Y3CoZn2Al3 (P-62m)

Y3CoZn2Al3 was modelled from Y3NiZn2Al3 (P-62m; itself a constructed crystal) by replacing Ni by Co.

VASP relaxed the cell in r2SCAN, with PBE PAW potentials (Al, Co, Zn, Y_sv), a 450 eV cutoff, Gaussian smearing of 0.1 eV. A copy was also relaxed with PBEsol (VASP) and the machine-learned potential SevenNet-l3i5.

Computing times, on virtual CPUs of a shared Intel Xeon server
Method | k-points | One run
r2SCAN (VASP) | 5×5×8 | not given
PBEsol (VASP) | 5×5×8 | not given
MS-B86bl (VASP) | 5×5×8 | not given
SevenNet-l3i5 | n/a | under 1 s on 1 CPU
PBEsol+DMFT (w2dynamics) | 10×6×6 | 4.4 min on 8 CPUs
One run is the wall time to compute the 9-atom cell from scratch, at fixed geometry with those k-points, plus any analysis of its bands, orbitals and charges, which differs between methods. DMFT's k-points and times are for primitive cells, which can have fewer atoms, and one run covers its bands and all the iterations of its loop.

The properties listed below are for a state with no moment on Co. The density of states is a broadened average over interpolated bands, and can be 20% or more from the value at the Fermi level itself.

Property | r2SCAN | PBEsol | SevenNet-l3i5
Formation energy (eV/atom) | −0.498 | −0.488 | −0.518
Volume per atom (Å³) | 19.45 | 18.95 | 19.81
Bulk modulus (GPa) | n/a | n/a | 74
Density of states at E_F (states/eV per atom) | 0.86 | 1.00 | n/a

It has no band gap in r2SCAN, and the states at the Fermi level are mainly Y d and Co d. Dynamical mean-field theory (PBEsol+DMFT in w2dynamics; U = 7.3 eV and J = 0.88 eV on Co d) describes the paramagnet at 600 K. Such results depend on U and J. The paramagnet is a Fermi liquid. It has a mass enhancement of 1.1 and no large unscreened d moment.

At 0 K, SevenNet-l3i5 finds no imaginary vibration in a supercell of 18 atoms.

{"space_group": "P-62m (No. 189)", "abc_angstrom": [6.961, 6.961, 4.173], "angles": [90, 90, 120], "sites": [["Al", "3g", 0, 0.7751, 0.5], ["Co", "1a", 0, 0, 0], ["Zn", "2d", 0.3333, 0.6667, 0.5], ["Y", "3f", 0, 0.4013, 0]]}